Relaxed structures from a DFT study of MoF4 adsorbed on Si-terminated Mo3Si(110)

They can include metastable forms and reference structures, such as a clean host or a free molecule. Learned potentials proposed many of the starting structures, and made any amorphous part.

A slab (F4Mo49Si24, net moment 0.7 μB), relaxed in rev-vdW-DF2 with the first 32 atoms held:
77
Lattice="11.9807 0 0 -3.9936 11.2955 0 0 0 22.5" pbc="T T F"
Si 5.99 0 6
Si 9.984 1.412 6
Si 1.997 2.824 6
Si 5.99 4.236 6
Si -1.997 5.648 6
Si 1.997 7.06 6
Si 5.99 8.472 6
Si -1.997 9.884 6
Mo 0.499 0.706 6.865
Mo 3.494 0.706 6.865
Mo -0.499 3.53 6.865
Mo 8.486 3.53 6.865
Mo 4.493 6.354 6.865
Mo 7.488 6.354 6.865
Mo 0.499 9.178 6.865
Mo 3.494 9.178 6.865
Mo 7.987 0.706 7.729
Mo 5.99 2.118 7.729
Mo 3.994 3.53 7.729
Mo 1.997 4.942 7.729
Mo 0 6.354 7.729
Mo -1.997 7.766 7.729
Mo 7.987 9.178 7.729
Mo 5.99 10.589 7.729
Mo 1.498 2.118 8.594
Mo 10.483 2.118 8.594
Mo 6.489 4.942 8.594
Mo 9.485 4.942 8.594
Mo 2.496 7.766 8.594
Mo 5.491 7.766 8.594
Mo -1.498 10.589 8.594
Mo 1.498 10.589 8.594
Si 0.009 0.012 9.424
Si 3.986 1.399 9.434
Si 7.986 2.843 9.44
Si -0.009 4.224 9.434
Si 7.974 7.042 9.44
Si 0.019 8.477 9.44
Si 3.981 9.865 9.44
Si 4.01 5.671 9.473
Mo 9.417 0.629 10.304
Mo 6.543 0.798 10.312
Mo 5.393 3.481 10.329
Mo 2.549 3.605 10.286
Mo 1.484 6.245 10.328
Mo -1.428 6.434 10.312
Mo -2.546 9.088 10.304
Mo 6.546 9.256 10.308
Mo 1.992 0.688 11.145
Mo -0.016 2.107 11.146
Mo 9.976 3.524 11.157
Mo 7.994 4.953 11.162
Mo 6.004 6.377 11.235
Mo 4.01 7.786 11.233
Mo 2.005 9.187 11.162
Mo -0.003 10.58 11.157
Mo 4.421 2.04 12.082
Mo 7.528 2.177 12.113
Mo 0.45 4.849 12.081
Mo 8.465 7.712 12.084
Mo -0.457 7.823 12.113
Mo 4.45 10.55 12.085
Mo 7.539 10.661 12.064
Mo 3.55 5.019 12.303
Si 6.029 0.067 12.682
Si 9.937 1.343 12.684
Si 2.014 2.847 12.658
Si 5.979 4.14 12.686
Si -1.946 5.706 12.683
Si 1.911 7.016 12.685
Si -2.046 9.817 12.684
Si 6.086 8.608 12.754
Mo 4.63 6.531 14.022
F 3.479 4.924 14.435
F 5.868 8.272 14.435
F 5.999 5.704 15.036
F 3.396 7.559 15.029

A slab (F4Mo49Si24), relaxed in rev-vdW-DF2 with the first 32 atoms held:
77
Lattice="11.9807 0 0 -3.9936 11.2955 0 0 0 22.5" pbc="T T F"
Si 5.99 0 6
Si 9.984 1.412 6
Si 1.997 2.824 6
Si 5.99 4.236 6
Si -1.997 5.648 6
Si 1.997 7.06 6
Si 5.99 8.472 6
Si -1.997 9.884 6
Mo 0.499 0.706 6.865
Mo 3.494 0.706 6.865
Mo -0.499 3.53 6.865
Mo 8.486 3.53 6.865
Mo 4.493 6.354 6.865
Mo 7.488 6.354 6.865
Mo 0.499 9.178 6.865
Mo 3.494 9.178 6.865
Mo 7.987 0.706 7.729
Mo 5.99 2.118 7.729
Mo 3.994 3.53 7.729
Mo 1.997 4.942 7.729
Mo 0 6.354 7.729
Mo -1.997 7.766 7.729
Mo 7.987 9.178 7.729
Mo 5.99 10.589 7.729
Mo 1.498 2.118 8.594
Mo 10.483 2.118 8.594
Mo 6.489 4.942 8.594
Mo 9.485 4.942 8.594
Mo 2.496 7.766 8.594
Mo 5.491 7.766 8.594
Mo -1.498 10.589 8.594
Mo 1.498 10.589 8.594
Si 0.007 0.009 9.428
Si 3.993 1.398 9.44
Si 7.991 2.842 9.442
Si -0.013 4.231 9.44
Si 7.976 7.044 9.438
Si 0.016 8.481 9.442
Si 3.983 9.867 9.438
Si 4.014 5.677 9.472
Mo 9.42 0.628 10.31
Mo 6.543 0.798 10.309
Mo 5.411 3.486 10.343
Mo 2.533 3.583 10.26
Mo 1.483 6.263 10.342
Mo -1.428 6.435 10.309
Mo -2.548 9.091 10.31
Mo 6.547 9.259 10.313
Mo 1.991 0.682 11.146
Mo -0.021 2.105 11.146
Mo 9.975 3.522 11.157
Mo 7.997 4.958 11.164
Mo 6.013 6.384 11.239
Mo 4.014 7.797 11.239
Mo 2.009 9.193 11.164
Mo -0.004 10.579 11.157
Mo 4.449 2.088 12.085
Mo 7.517 2.186 12.114
Mo 0.485 4.891 12.085
Mo 8.465 7.709 12.088
Mo -0.445 7.816 12.115
Mo 4.447 10.551 12.088
Mo 7.532 10.652 12.09
Mo 3.51 4.963 12.173
Si 6.027 0.08 12.681
Si 9.933 1.347 12.687
Si 1.998 2.826 12.661
Si -1.933 5.709 12.681
Si -2.041 9.814 12.687
Si 6.055 4.189 12.801
Si 1.931 7.104 12.801
Si 6.093 8.616 12.777
Mo 4.559 6.447 13.692
F 3.469 4.905 14.394
F 6.144 5.007 14.368
F 2.673 7.46 14.368
F 5.76 8.147 14.443

A slab (F4Mo49Si24, net moment 0.5 μB), relaxed in rev-vdW-DF2 with the first 32 atoms held:
77
Lattice="11.9807 0 0 -3.9936 11.2955 0 0 0 22.5" pbc="T T F"
Si 5.99 0 6
Si 9.984 1.412 6
Si 1.997 2.824 6
Si 5.99 4.236 6
Si -1.997 5.648 6
Si 1.997 7.06 6
Si 5.99 8.472 6
Si -1.997 9.884 6
Mo 0.499 0.706 6.865
Mo 3.494 0.706 6.865
Mo -0.499 3.53 6.865
Mo 8.486 3.53 6.865
Mo 4.493 6.354 6.865
Mo 7.488 6.354 6.865
Mo 0.499 9.178 6.865
Mo 3.494 9.178 6.865
Mo 7.987 0.706 7.729
Mo 5.99 2.118 7.729
Mo 3.994 3.53 7.729
Mo 1.997 4.942 7.729
Mo 0 6.354 7.729
Mo -1.997 7.766 7.729
Mo 7.987 9.178 7.729
Mo 5.99 10.589 7.729
Mo 1.498 2.118 8.594
Mo 10.483 2.118 8.594
Mo 6.489 4.942 8.594
Mo 9.485 4.942 8.594
Mo 2.496 7.766 8.594
Mo 5.491 7.766 8.594
Mo -1.498 10.589 8.594
Mo 1.498 10.589 8.594
Si 0.008 0.009 9.434
Si 3.984 1.401 9.441
Si 7.991 2.842 9.434
Si 0.002 4.219 9.441
Si 3.996 5.653 9.444
Si 7.978 7.052 9.43
Si 0.012 8.482 9.44
Si 3.981 9.871 9.441
Mo 9.425 0.615 10.313
Mo 6.521 0.8 10.304
Mo 5.411 3.471 10.309
Mo 2.576 3.596 10.333
Mo 1.458 6.256 10.315
Mo -1.437 6.44 10.313
Mo -2.557 9.089 10.321
Mo 6.547 9.257 10.319
Mo 1.992 0.696 11.158
Mo -0.014 2.103 11.155
Mo 9.987 3.526 11.154
Mo 8.001 4.959 11.152
Mo 5.992 6.355 11.173
Mo 3.989 7.762 11.17
Mo 1.999 9.186 11.158
Mo -0.006 10.583 11.17
Mo 7.548 2.182 12.05
Mo 0.443 4.863 12.086
Mo 8.441 7.706 12.107
Mo -0.47 7.822 12.118
Mo 4.429 10.529 12.105
Mo 7.525 10.65 12.113
Mo 4.411 2.053 12.241
Mo 3.586 5.071 12.193
Si 6.022 0.081 12.702
Si 9.934 1.34 12.684
Si 1.987 2.873 12.677
Si 6.057 4.205 12.687
Si -1.943 5.712 12.686
Si 1.92 7.015 12.678
Si 6.029 8.545 12.691
Si -2.046 9.825 12.695
F 6.006 4.225 14.425
F 3.578 4.969 14.364
Mo 4.115 3.038 14.498
F 2.606 2.255 15.346
F 5.2 1.942 15.554

A slab (F4Mo49Si24), relaxed in rev-vdW-DF2 with the first 32 atoms held:
77
Lattice="11.9807 0 0 -3.9936 11.2955 0 0 0 22.5" pbc="T T F"
Si 5.99 0 6
Si 9.984 1.412 6
Si 1.997 2.824 6
Si 5.99 4.236 6
Si -1.997 5.648 6
Si 1.997 7.06 6
Si 5.99 8.472 6
Si -1.997 9.884 6
Mo 0.499 0.706 6.865
Mo 3.494 0.706 6.865
Mo -0.499 3.53 6.865
Mo 8.486 3.53 6.865
Mo 4.493 6.354 6.865
Mo 7.488 6.354 6.865
Mo 0.499 9.178 6.865
Mo 3.494 9.178 6.865
Mo 7.987 0.706 7.729
Mo 5.99 2.118 7.729
Mo 3.994 3.53 7.729
Mo 1.997 4.942 7.729
Mo 0 6.354 7.729
Mo -1.997 7.766 7.729
Mo 7.987 9.178 7.729
Mo 5.99 10.589 7.729
Mo 1.498 2.118 8.594
Mo 10.483 2.118 8.594
Mo 6.489 4.942 8.594
Mo 9.485 4.942 8.594
Mo 2.496 7.766 8.594
Mo 5.491 7.766 8.594
Mo -1.498 10.589 8.594
Mo 1.498 10.589 8.594
Si 0.016 0.009 9.439
Si 3.988 1.404 9.428
Si 7.981 2.815 9.447
Si -0.005 4.224 9.441
Si 3.996 5.665 9.439
Si 7.977 7.051 9.441
Si 3.988 9.875 9.427
Si 0.009 8.485 9.454
Mo 9.436 0.614 10.314
Mo 5.42 3.453 10.315
Mo 2.55 3.623 10.308
Mo 1.41 6.313 10.342
Mo -1.452 6.418 10.283
Mo -2.505 9.081 10.342
Mo 6.559 9.259 10.307
Mo 6.529 0.762 10.376
Mo 2.006 0.722 11.145
Mo 4.005 7.78 11.145
Mo 2.005 9.18 11.144
Mo -0.001 10.598 11.145
Mo -0.006 2.113 11.161
Mo 9.977 3.512 11.155
Mo 7.973 4.93 11.155
Mo 5.988 6.347 11.16
Mo 4.434 2.068 12.083
Mo 7.541 2.192 12.095
Mo 0.46 4.913 12.085
Mo 3.52 5.021 12.105
Mo 8.472 7.719 12.085
Mo 4.466 10.517 12.083
Mo 7.554 10.64 12.105
Mo -0.445 7.843 12.205
Si 9.94 1.334 12.691
Si 2.037 2.902 12.682
Si 5.932 4.168 12.691
Si -1.976 5.677 12.672
Si 6.051 8.536 12.682
Si 6.03 0.055 12.813
Si 2.055 7.049 12.782
Si -2.026 9.935 12.782
Mo 0.703 9.466 13.76
F -0.486 7.784 14.337
F 2.237 7.874 14.288
F -1.311 10.379 14.29
F 0.954 9.821 15.606

A slab (F4Mo49Si24, net moment 1 μB), relaxed in rev-vdW-DF2 with the first 32 atoms held:
77
Lattice="11.9807 0 0 -3.9936 11.2955 0 0 0 22.5" pbc="T T F"
Si 5.99 0 6
Si 9.984 1.412 6
Si 1.997 2.824 6
Si 5.99 4.236 6
Si -1.997 5.648 6
Si 1.997 7.06 6
Si 5.99 8.472 6
Si -1.997 9.884 6
Mo 0.499 0.706 6.865
Mo 3.494 0.706 6.865
Mo -0.499 3.53 6.865
Mo 8.486 3.53 6.865
Mo 4.493 6.354 6.865
Mo 7.488 6.354 6.865
Mo 0.499 9.178 6.865
Mo 3.494 9.178 6.865
Mo 7.987 0.706 7.729
Mo 5.99 2.118 7.729
Mo 3.994 3.53 7.729
Mo 1.997 4.942 7.729
Mo 0 6.354 7.729
Mo -1.997 7.766 7.729
Mo 7.987 9.178 7.729
Mo 5.99 10.589 7.729
Mo 1.498 2.118 8.594
Mo 10.483 2.118 8.594
Mo 6.489 4.942 8.594
Mo 9.485 4.942 8.594
Mo 2.496 7.766 8.594
Mo 5.491 7.766 8.594
Mo -1.498 10.589 8.594
Mo 1.498 10.589 8.594
Si 0.002 0.019 9.438
Si 3.987 1.394 9.433
Si 7.997 2.835 9.437
Si -0.01 4.225 9.437
Si 4.004 5.659 9.439
Si 7.977 7.048 9.441
Si 0.011 8.481 9.435
Si 3.994 9.88 9.452
Mo 9.413 0.644 10.329
Mo 6.563 0.759 10.301
Mo 5.452 3.44 10.298
Mo 2.551 3.621 10.314
Mo 1.439 6.274 10.323
Mo -1.436 6.437 10.321
Mo -2.55 9.087 10.312
Mo 6.532 9.271 10.306
Mo 1.995 0.707 11.153
Mo 0.009 2.126 11.163
Mo 9.986 3.527 11.172
Mo 7.989 4.941 11.168
Mo 5.988 6.346 11.156
Mo 3.993 7.763 11.171
Mo 1.996 9.181 11.183
Mo -0.009 10.578 11.16
Mo 4.433 2.056 12.048
Mo 0.464 4.883 12.117
Mo 3.556 5.001 12.107
Mo 8.455 7.708 12.115
Mo -0.455 7.821 12.113
Mo 7.538 10.67 12.07
Mo 7.571 2.18 12.192
Mo 4.411 10.485 12.182
Si 5.944 0.052 12.706
Si 2.049 2.896 12.684
Si 5.957 4.155 12.697
Si -1.95 5.708 12.695
Si 1.958 6.989 12.697
Si 6.066 8.521 12.668
Si -2.052 9.816 12.682
Si 10.034 1.398 12.752
F 4.427 10.488 14.345
Mo 7.86 1.132 14.412
F 5.93 0.167 14.499
F 9.932 1.637 14.556
F 7.376 2.461 15.654

A slab (F4Mo49Si24), relaxed in rev-vdW-DF2 with the first 32 atoms held:
77
Lattice="11.9807 0 0 -3.9936 11.2955 0 0 0 22.5" pbc="T T F"
Si 5.99 0 6
Si 9.984 1.412 6
Si 1.997 2.824 6
Si 5.99 4.236 6
Si -1.997 5.648 6
Si 1.997 7.06 6
Si 5.99 8.472 6
Si -1.997 9.884 6
Mo 0.499 0.706 6.865
Mo 3.494 0.706 6.865
Mo -0.499 3.53 6.865
Mo 8.486 3.53 6.865
Mo 4.493 6.354 6.865
Mo 7.488 6.354 6.865
Mo 0.499 9.178 6.865
Mo 3.494 9.178 6.865
Mo 7.987 0.706 7.729
Mo 5.99 2.118 7.729
Mo 3.994 3.53 7.729
Mo 1.997 4.942 7.729
Mo 0 6.354 7.729
Mo -1.997 7.766 7.729
Mo 7.987 9.178 7.729
Mo 5.99 10.589 7.729
Mo 1.498 2.118 8.594
Mo 10.483 2.118 8.594
Mo 6.489 4.942 8.594
Mo 9.485 4.942 8.594
Mo 2.496 7.766 8.594
Mo 5.491 7.766 8.594
Mo -1.498 10.589 8.594
Mo 1.498 10.589 8.594
Si 0.008 0.009 9.432
Si 8.001 2.833 9.441
Si -0.005 4.219 9.44
Si 3.997 5.664 9.441
Si 7.986 7.058 9.446
Si 0.006 8.482 9.432
Si 3.979 9.873 9.439
Si 3.972 1.381 9.476
Mo 9.418 0.622 10.306
Mo 6.509 0.797 10.327
Mo 5.455 3.478 10.255
Mo 2.575 3.578 10.327
Mo 1.441 6.263 10.306
Mo -1.434 6.43 10.311
Mo 6.54 9.263 10.311
Mo -2.543 9.111 10.355
Mo 1.963 0.678 11.188
Mo -0.013 2.105 11.15
Mo 9.985 3.538 11.161
Mo 7.995 4.95 11.165
Mo 5.995 6.364 11.165
Mo 4.001 7.77 11.16
Mo 1.99 9.161 11.15
Mo -0.015 10.547 11.188
Mo 7.499 2.154 12.085
Mo 0.465 4.87 12.104
Mo 3.525 4.964 12.085
Mo 8.445 7.707 12.082
Mo -0.452 7.815 12.082
Mo 4.436 10.533 12.104
Mo 7.518 10.651 12.082
Mo 4.418 2.011 12.153
Si 9.924 1.345 12.678
Si 5.94 4.165 12.671
Si -1.947 5.719 12.693
Si 1.953 6.981 12.678
Si 6.041 8.543 12.692
Si 1.958 2.884 12.776
Si 2.067 11.279 12.777
Si -2.018 9.855 12.856
Mo 3.492 0.701 13.81
F 1.812 2.082 14.301
F 1.362 10.875 14.302
F -1.968 9.924 14.534
F 3.783 1.115 15.632

A slab (F4Mo49Si24), relaxed in rev-vdW-DF2 with the first 32 atoms held:
77
Lattice="11.9807 0 0 -3.9936 11.2955 0 0 0 22.5" pbc="T T F"
Si 5.99 0 6
Si 9.984 1.412 6
Si 1.997 2.824 6
Si 5.99 4.236 6
Si -1.997 5.648 6
Si 1.997 7.06 6
Si 5.99 8.472 6
Si -1.997 9.884 6
Mo 0.499 0.706 6.865
Mo 3.494 0.706 6.865
Mo -0.499 3.53 6.865
Mo 8.486 3.53 6.865
Mo 4.493 6.354 6.865
Mo 7.488 6.354 6.865
Mo 0.499 9.178 6.865
Mo 3.494 9.178 6.865
Mo 7.987 0.706 7.729
Mo 5.99 2.118 7.729
Mo 3.994 3.53 7.729
Mo 1.997 4.942 7.729
Mo 0 6.354 7.729
Mo -1.997 7.766 7.729
Mo 7.987 9.178 7.729
Mo 5.99 10.589 7.729
Mo 1.498 2.118 8.594
Mo 10.483 2.118 8.594
Mo 6.489 4.942 8.594
Mo 9.485 4.942 8.594
Mo 2.496 7.766 8.594
Mo 5.491 7.766 8.594
Mo -1.498 10.589 8.594
Mo 1.498 10.589 8.594
Si 0.014 0.01 9.44
Si 3.988 1.402 9.432
Si 7.988 2.825 9.446
Si -0.004 4.22 9.441
Si 3.998 5.664 9.44
Si 7.973 7.051 9.441
Si 3.986 9.874 9.432
Si 0.021 8.502 9.476
Mo 9.434 0.621 10.311
Mo 5.428 3.454 10.311
Mo 2.553 3.621 10.306
Mo 1.418 6.305 10.327
Mo -1.461 6.405 10.255
Mo -2.515 9.087 10.328
Mo 6.556 9.261 10.306
Mo 6.537 0.773 10.355
Mo 2.004 0.723 11.15
Mo -0.007 2.114 11.161
Mo 9.979 3.52 11.166
Mo 7.979 4.934 11.165
Mo 5.989 6.346 11.16
Mo 4.007 7.778 11.15
Mo 2.031 9.206 11.188
Mo 0.015 10.631 11.188
Mo 4.445 2.069 12.082
Mo 7.529 2.176 12.082
Mo 0.468 4.919 12.085
Mo 3.529 5.015 12.104
Mo 8.475 7.729 12.085
Mo 4.462 10.528 12.082
Mo 7.545 10.647 12.104
Mo -0.424 7.872 12.153
Si 9.933 1.341 12.693
Si 2.04 2.903 12.678
Si 5.94 4.164 12.693
Si -1.946 5.719 12.671
Si 6.051 8.539 12.678
Si 2.036 7 12.777
Si -2.066 9.901 12.777
Si 6.01 0.028 12.856
Mo 0.502 9.181 13.811
F 2.182 7.801 14.301
F -1.359 10.306 14.302
F 1.962 11.248 14.534
F 0.21 8.768 15.632
